Relaxed structures from a DFT study of the step Si-H* + MoO2Cl2 → Si-MoO2Cl* + HCl on Si(111), with one H on each top Si atom

They can include metastable forms, forms that only their symmetry keeps from distorting, and reference structures, such as a clean host or a free molecule. Many lattices were held, and may come from another functional. Learned potentials proposed many of the starting structures, and made any amorphous part.

A slab (1 Cl, 17 H, 1 Mo, 2 O and 54 Si atoms), relaxed in r2SCAN+rVV10 with the first 27 atoms held:
75
Lattice="11.531 0 0 -5.7655 9.9861 0 0 0 22" pbc="T T F"
H 1.922 1.11 4.75
H 5.766 1.11 4.75
H 9.609 1.11 4.75
H 0 4.438 4.75
H 3.844 4.438 4.75
H 7.687 4.438 4.75
H -1.922 7.767 4.75
H 1.922 7.767 4.75
H 5.766 7.767 4.75
Si 1.922 1.11 6.246
Si 5.766 1.11 6.246
Si 9.609 1.11 6.246
Si 0 4.438 6.246
Si 3.844 4.438 6.246
Si 7.687 4.438 6.246
Si -1.922 7.767 6.246
Si 1.922 7.767 6.246
Si 5.766 7.767 6.246
Si 0 0 7.03
Si 3.844 0 7.03
Si 7.687 0 7.03
Si -1.922 3.329 7.03
Si 1.922 3.329 7.03
Si 5.766 3.329 7.03
Si -3.844 6.658 7.03
Si 0 6.658 7.03
Si 3.844 6.658 7.03
Si 0.003 0.001 9.378
Si 3.843 0.001 9.379
Si 7.687 -0.001 9.375
Si -1.919 3.328 9.381
Si 1.923 3.327 9.378
Si 5.765 3.328 9.381
Si -3.843 6.66 9.38
Si 0.002 6.66 9.375
Si 3.843 6.658 9.372
Si 0.002 2.218 10.169
Si 3.845 2.218 10.171
Si 7.689 2.218 10.164
Si -1.919 5.549 10.162
Si 1.923 5.548 10.152
Si 5.764 5.549 10.161
Si -3.842 8.877 10.172
Si 0 8.878 10.161
Si 3.845 8.876 10.152
Si 0.002 2.218 12.521
Si 3.843 2.22 12.524
Si 7.687 2.2 12.52
Si -1.905 5.559 12.517
Si 1.927 5.551 12.496
Si 5.748 5.558 12.513
Si -3.844 8.876 12.525
Si 0.002 8.877 12.508
Si 3.845 8.869 12.495
Si 7.69 4.439 13.236
Si 1.923 1.108 13.286
Si 5.761 1.103 13.288
Si 9.616 1.094 13.272
Si 0.015 4.44 13.272
Si 3.836 4.438 13.284
Si -1.917 7.775 13.287
Si 1.925 7.766 13.265
Si 5.762 7.773 13.284
H 1.921 1.11 14.78
H 5.768 1.088 14.78
H 9.613 1.058 14.764
H 0.038 4.461 14.764
H 3.81 4.458 14.775
H -1.896 7.778 14.779
H 1.931 7.763 14.76
H 5.732 7.783 14.775
Mo 7.622 4.502 15.784
O 6.123 3.811 16.131
O 7.571 6.157 16.104
Cl 9.38 3.428 16.707

A slab (1 Cl, 17 H, 1 Mo, 2 O and 54 Si atoms), relaxed in rev-vdW-DF2 with the first 27 atoms held:
75
Lattice="11.531 0 0 -5.7655 9.9861 0 0 0 22" pbc="T T F"
H 1.922 1.11 4.75
H 5.766 1.11 4.75
H 9.609 1.11 4.75
H 0 4.438 4.75
H 3.844 4.438 4.75
H 7.687 4.438 4.75
H -1.922 7.767 4.75
H 1.922 7.767 4.75
H 5.766 7.767 4.75
Si 1.922 1.11 6.246
Si 5.766 1.11 6.246
Si 9.609 1.11 6.246
Si 0 4.438 6.246
Si 3.844 4.438 6.246
Si 7.687 4.438 6.246
Si -1.922 7.767 6.246
Si 1.922 7.767 6.246
Si 5.766 7.767 6.246
Si 0 0 7.03
Si 3.844 0 7.03
Si 7.687 0 7.03
Si -1.922 3.329 7.03
Si 1.922 3.329 7.03
Si 5.766 3.329 7.03
Si -3.844 6.658 7.03
Si 0 6.658 7.03
Si 3.844 6.658 7.03
Si 0.003 0 9.387
Si 3.842 0.001 9.389
Si 7.687 0.001 9.385
Si -1.919 3.329 9.39
Si 1.923 3.327 9.388
Si 5.764 3.328 9.391
Si -3.843 6.66 9.39
Si 0.001 6.661 9.385
Si 3.843 6.658 9.382
Si 0.002 2.218 10.188
Si 3.844 2.218 10.191
Si 7.689 2.22 10.185
Si -1.919 5.55 10.183
Si 1.923 5.548 10.172
Si 5.765 5.549 10.181
Si -3.843 8.877 10.193
Si 0.001 8.879 10.179
Si 3.845 8.876 10.171
Si 0.002 2.218 12.548
Si -1.907 5.56 12.547
Si 1.927 5.552 12.523
Si 5.749 5.558 12.543
Si 0.003 8.877 12.533
Si 3.845 8.869 12.522
Si 3.843 2.22 12.551
Si 7.687 2.2 12.55
Si -3.843 8.877 12.554
Si 1.923 1.109 13.325
Si 5.76 1.103 13.325
Si 9.617 1.093 13.309
Si 0.015 4.441 13.31
Si 3.835 4.438 13.323
Si 7.69 4.438 13.286
Si -1.915 7.778 13.326
Si 1.925 7.767 13.304
Si 5.762 7.774 13.324
H 1.921 1.112 14.833
H 5.768 1.087 14.832
H 9.617 1.055 14.815
H 0.04 4.459 14.816
H 3.803 4.457 14.826
H -1.887 7.787 14.831
H 1.93 7.765 14.812
H 5.728 7.788 14.828
Mo 7.628 4.509 15.839
O 7.611 6.183 16.136
O 6.102 3.845 16.18
Cl 9.376 3.396 16.746

A slab (1 Cl, 17 H, 1 Mo, 2 O and 54 Si atoms), relaxed in PBEsol with the first 27 atoms held:
75
Lattice="11.531 0 0 -5.7655 9.9861 0 0 0 22" pbc="T T F"
H 1.922 1.11 4.75
H 5.766 1.11 4.75
H 9.609 1.11 4.75
H 0 4.438 4.75
H 3.844 4.438 4.75
H 7.687 4.438 4.75
H -1.922 7.767 4.75
H 1.922 7.767 4.75
H 5.766 7.767 4.75
Si 1.922 1.11 6.246
Si 5.766 1.11 6.246
Si 9.609 1.11 6.246
Si 0 4.438 6.246
Si 3.844 4.438 6.246
Si 7.687 4.438 6.246
Si -1.922 7.767 6.246
Si 1.922 7.767 6.246
Si 5.766 7.767 6.246
Si 0 0 7.03
Si 3.844 0 7.03
Si 7.687 0 7.03
Si -1.922 3.329 7.03
Si 1.922 3.329 7.03
Si 5.766 3.329 7.03
Si -3.844 6.658 7.03
Si 0 6.658 7.03
Si 3.844 6.658 7.03
Si 0.003 0.001 9.378
Si 3.843 0.001 9.378
Si 7.688 0.001 9.377
Si -1.919 3.329 9.38
Si 1.923 3.328 9.377
Si 5.765 3.329 9.38
Si -3.843 6.66 9.379
Si 0.002 6.66 9.376
Si 3.843 6.659 9.374
Si 0.003 2.219 10.167
Si 3.845 2.218 10.168
Si 7.69 2.221 10.165
Si -1.919 5.549 10.163
Si 1.923 5.548 10.157
Si 5.765 5.549 10.16
Si -3.842 8.877 10.17
Si 0.001 8.879 10.161
Si 3.845 8.877 10.156
Si 0.002 2.219 12.517
Si 3.843 2.22 12.518
Si 7.686 2.202 12.521
Si -1.908 5.559 12.518
Si 1.928 5.55 12.503
Si 5.749 5.558 12.512
Si -3.843 8.877 12.521
Si 0.002 8.876 12.508
Si 3.846 8.87 12.501
Si 1.923 1.109 13.282
Si 5.759 1.104 13.285
Si 9.616 1.098 13.273
Si 0.011 4.439 13.273
Si 3.839 4.436 13.284
Si 7.688 4.44 13.252
Si -1.918 7.776 13.287
Si 1.925 7.767 13.269
Si 5.766 7.772 13.285
H 1.922 1.111 14.79
H 5.764 1.096 14.792
H 9.616 1.079 14.78
H 0.022 4.449 14.781
H 3.826 4.447 14.79
H -1.902 7.781 14.793
H 1.928 7.765 14.778
H 5.747 7.776 14.791
Mo 7.63 4.512 15.795
O 7.633 6.173 16.107
O 6.105 3.876 16.153
Cl 9.339 3.392 16.73
